Relaxed structures from a DFT study of Ga on S's site in free-standing monolayer GaS

They can include metastable forms and reference structures, such as a clean host or a free molecule. Learned potentials proposed many of the starting structures, and made any amorphous part.

A slab (Ga73S71, charge -1), relaxed in rev-vdW-DF2:
144
Lattice="21.6599 0 0 -10.83 18.7581 0 0 0 21" pbc="T T F"
S 7.218 2.081 8.134
S 10.83 2.078 8.113
S 14.442 2.081 8.135
S 9.021 5.209 8.111
S 12.639 5.209 8.111
S -3.607 8.337 8.135
S 3.606 8.338 8.134
S 7.216 8.335 8.11
S 10.83 8.337 8.101
S 14.443 8.335 8.111
S -5.41 11.467 8.113
S -1.803 11.46 8.134
S 1.802 11.46 8.134
S 5.41 11.467 8.113
S 9.025 11.468 8.111
S 12.635 11.468 8.111
S -7.219 14.593 8.135
S -3.612 14.594 8.134
S 0 14.59 8.13
S 3.612 14.594 8.134
S 7.218 14.593 8.135
S -1.81 17.716 8.134
S 1.81 17.716 8.134
S 3.602 2.078 8.182
S 18.058 2.078 8.183
S -1.796 5.207 8.182
S 1.796 5.207 8.18
S 5.401 5.202 8.153
S 16.259 5.202 8.153
S 0 8.317 8.185
S 10.83 14.606 8.154
S -9.025 17.727 8.185
S -5.433 17.726 8.186
S 5.433 17.727 8.185
S 9.025 17.727 8.186
S 0 2.085 8.471
Ga 7.219 0.005 9.24
Ga 10.83 0 9.217
Ga 14.44 0.005 9.24
Ga 5.407 3.111 9.248
Ga 9.026 3.124 9.206
Ga 12.633 3.125 9.206
Ga 16.253 3.112 9.249
Ga -3.594 6.253 9.248
Ga 3.593 6.254 9.247
Ga 7.215 6.25 9.21
Ga 10.83 6.252 9.195
Ga 14.445 6.25 9.211
Ga -5.415 9.382 9.206
Ga -1.81 9.376 9.239
Ga 1.809 9.376 9.239
Ga 5.414 9.382 9.206
Ga 9.024 9.38 9.195
Ga 12.636 9.38 9.195
Ga -7.217 12.505 9.207
Ga -3.61 12.505 9.217
Ga 0 12.505 9.223
Ga 3.61 12.505 9.217
Ga 7.217 12.505 9.206
Ga 10.83 12.511 9.211
Ga -9.016 15.646 9.249
Ga -5.42 15.63 9.24
Ga -1.806 15.632 9.223
Ga 1.806 15.632 9.223
Ga 5.42 15.63 9.24
Ga 9.017 15.646 9.249
Ga 3.585 0.015 9.298
Ga 18.075 0.015 9.298
Ga 0 6.224 9.296
Ga 1.891 3.177 9.436
Ga 19.771 3.175 9.437
Ga 10.83 18.664 9.443
Ga 7.234 0.004 11.698
Ga 10.83 -0.001 11.678
Ga 14.425 0.004 11.698
Ga 5.47 3.118 11.706
Ga 9.045 3.127 11.664
Ga 12.613 3.127 11.664
Ga 16.189 3.117 11.707
Ga -3.63 6.305 11.706
Ga 3.629 6.305 11.705
Ga 7.228 6.258 11.668
Ga 10.83 6.256 11.654
Ga 14.431 6.258 11.668
Ga -5.426 9.397 11.664
Ga -1.816 9.39 11.698
Ga 1.815 9.389 11.698
Ga 5.425 9.397 11.663
Ga 9.027 9.377 11.654
Ga 12.632 9.377 11.654
Ga -7.21 12.486 11.664
Ga -3.61 12.506 11.678
Ga 0 12.509 11.682
Ga 3.609 12.506 11.678
Ga 7.209 12.486 11.664
Ga 10.83 12.496 11.669
Ga -8.989 15.587 11.707
Ga -5.411 15.617 11.698
Ga -1.802 15.63 11.682
Ga 1.802 15.63 11.682
Ga 5.411 15.618 11.698
Ga 8.989 15.587 11.707
Ga 3.599 0.007 11.77
Ga 18.061 0.006 11.769
Ga 0 6.24 11.768
Ga 1.958 3.216 11.926
Ga 19.698 3.217 11.928
Ga 10.83 18.578 11.935
Ga -0.003 2.085 12.581
S 10.83 8.337 12.747
S 7.29 2.086 12.79
S 10.829 2.084 12.767
S 14.368 2.086 12.789
S 5.442 5.227 12.772
S 9.037 5.216 12.753
S 12.622 5.216 12.753
S 16.217 5.227 12.773
S 7.23 8.345 12.753
S 14.429 8.345 12.753
S -3.647 8.397 12.789
S -0.001 8.374 12.789
S 3.647 8.397 12.789
S -5.415 11.463 12.767
S -1.805 11.479 12.777
S 1.805 11.479 12.777
S 5.414 11.463 12.767
S 9.023 11.45 12.753
S 12.637 11.45 12.753
S -7.186 14.527 12.79
S 7.185 14.527 12.79
S -3.596 14.582 12.778
S 0 14.59 12.774
S 3.596 14.582 12.778
S 10.83 14.557 12.774
S -5.383 17.697 12.79
S -1.791 17.708 12.778
S 1.791 17.708 12.778
S 5.382 17.698 12.79
S 3.783 2.074 12.897
S 17.876 2.074 12.898
S -1.883 5.366 12.897
S 1.882 5.367 12.896
S -8.927 17.569 12.899
S 8.927 17.569 12.899

A slab (Ga73S71, charge -2, net moment 1 μB), relaxed in rev-vdW-DF2:
144
Lattice="21.6599 0 0 -10.83 18.7581 0 0 0 21" pbc="T T F"
S 7.212 2.081 7.901
S 10.83 2.079 7.875
S 14.448 2.081 7.9
S 5.394 5.199 7.914
S 9.019 5.208 7.876
S 12.642 5.208 7.876
S 16.266 5.198 7.915
S -3.603 8.331 7.901
S 0 8.318 7.944
S 3.603 8.332 7.901
S 7.215 8.333 7.876
S 10.83 8.337 7.865
S 14.446 8.333 7.876
S -5.41 11.466 7.875
S -1.803 11.459 7.896
S 1.802 11.459 7.896
S 5.41 11.466 7.874
S 9.026 11.47 7.875
S 12.634 11.47 7.876
S -7.221 14.599 7.9
S -3.612 14.594 7.896
S 0 14.59 7.892
S 3.612 14.594 7.895
S 7.221 14.599 7.899
S 10.83 14.613 7.914
S -5.432 17.726 7.945
S -1.81 17.716 7.895
S 1.81 17.716 7.895
S 5.432 17.726 7.945
S 3.582 2.079 7.977
S 18.079 2.079 7.978
S -1.786 5.189 7.978
S 1.786 5.189 7.979
S -9.035 17.744 7.978
S 9.035 17.744 7.976
S 0 2.085 8.218
Ga 7.213 0.004 9.004
Ga 10.83 0 8.978
Ga 14.447 0.004 9.003
Ga 5.389 3.108 9.021
Ga 9.021 3.12 8.97
Ga 12.64 3.12 8.97
Ga 16.271 3.107 9.021
Ga -3.581 6.239 9.022
Ga 3.581 6.24 9.021
Ga 7.203 6.243 8.975
Ga 10.83 6.249 8.958
Ga 14.458 6.243 8.976
Ga -5.407 9.378 8.97
Ga -1.805 9.371 9.004
Ga 1.804 9.371 9.004
Ga 5.408 9.379 8.969
Ga 9.022 9.381 8.957
Ga 12.638 9.381 8.958
Ga -7.217 12.512 8.969
Ga -3.61 12.506 8.978
Ga 0 12.503 8.984
Ga 3.61 12.506 8.977
Ga 7.217 12.512 8.968
Ga 10.83 12.525 8.974
Ga -5.422 15.636 9.004
Ga -1.807 15.633 8.984
Ga 1.807 15.633 8.983
Ga 5.422 15.636 9.003
Ga -9.022 15.664 9.02
Ga 9.022 15.664 9.019
Ga 3.585 0.014 9.081
Ga 18.075 0.014 9.081
Ga -0.001 6.225 9.082
Ga 1.843 3.148 9.296
Ga 19.818 3.148 9.298
Ga 10.829 18.717 9.298
Ga 10.83 -0.001 11.438
Ga 9.038 3.122 11.427
Ga 12.622 3.122 11.427
Ga 7.213 6.249 11.433
Ga 14.448 6.248 11.434
Ga 10.83 6.253 11.416
Ga -5.417 9.393 11.427
Ga 5.418 9.393 11.426
Ga 9.025 9.379 11.415
Ga 12.635 9.379 11.416
Ga -7.209 12.496 11.426
Ga -3.609 12.506 11.438
Ga 0 12.508 11.443
Ga 3.609 12.506 11.438
Ga 7.209 12.496 11.425
Ga 10.83 12.514 11.432
Ga -1.803 15.631 11.443
Ga 1.803 15.631 11.442
Ga 7.229 0.003 11.463
Ga 14.43 0.003 11.463
Ga 5.435 3.108 11.476
Ga 16.225 3.107 11.477
Ga -3.603 6.279 11.477
Ga 3.603 6.279 11.476
Ga -1.812 9.386 11.464
Ga 1.812 9.386 11.463
Ga -8.998 15.624 11.475
Ga -5.413 15.622 11.463
Ga 5.413 15.622 11.462
Ga 8.999 15.624 11.474
Ga 3.604 0.004 11.551
Ga 18.056 0.003 11.551
Ga 0 6.247 11.552
Ga 0 0.058 11.825
Ga -1.756 3.098 11.825
Ga 1.756 3.097 11.823
S 7.285 2.086 12.549
S 10.83 2.084 12.527
S 14.375 2.086 12.55
S 5.435 5.223 12.543
S 9.035 5.215 12.512
S 12.625 5.215 12.512
S 16.225 5.222 12.543
S 7.228 8.344 12.511
S 10.83 8.337 12.506
S 14.432 8.344 12.512
S -3.644 8.393 12.55
S 3.644 8.393 12.549
S -5.414 11.464 12.527
S -1.806 11.483 12.538
S 1.806 11.483 12.537
S 5.414 11.464 12.526
S 9.023 11.453 12.511
S 12.636 11.453 12.511
S -7.189 14.532 12.549
S 7.189 14.532 12.548
S -3.594 14.579 12.538
S 0 14.59 12.532
S 3.594 14.579 12.537
S 10.83 14.567 12.541
S -1.788 17.708 12.538
S 1.788 17.707 12.538
S 0 8.394 12.564
S -5.366 17.688 12.563
S 5.366 17.688 12.562
S 3.777 2.059 12.668
S 17.883 2.058 12.668
S -1.865 5.368 12.668
S 1.866 5.367 12.667
S -8.919 17.585 12.667
S 8.919 17.584 12.667
Ga 0 2.085 13.135
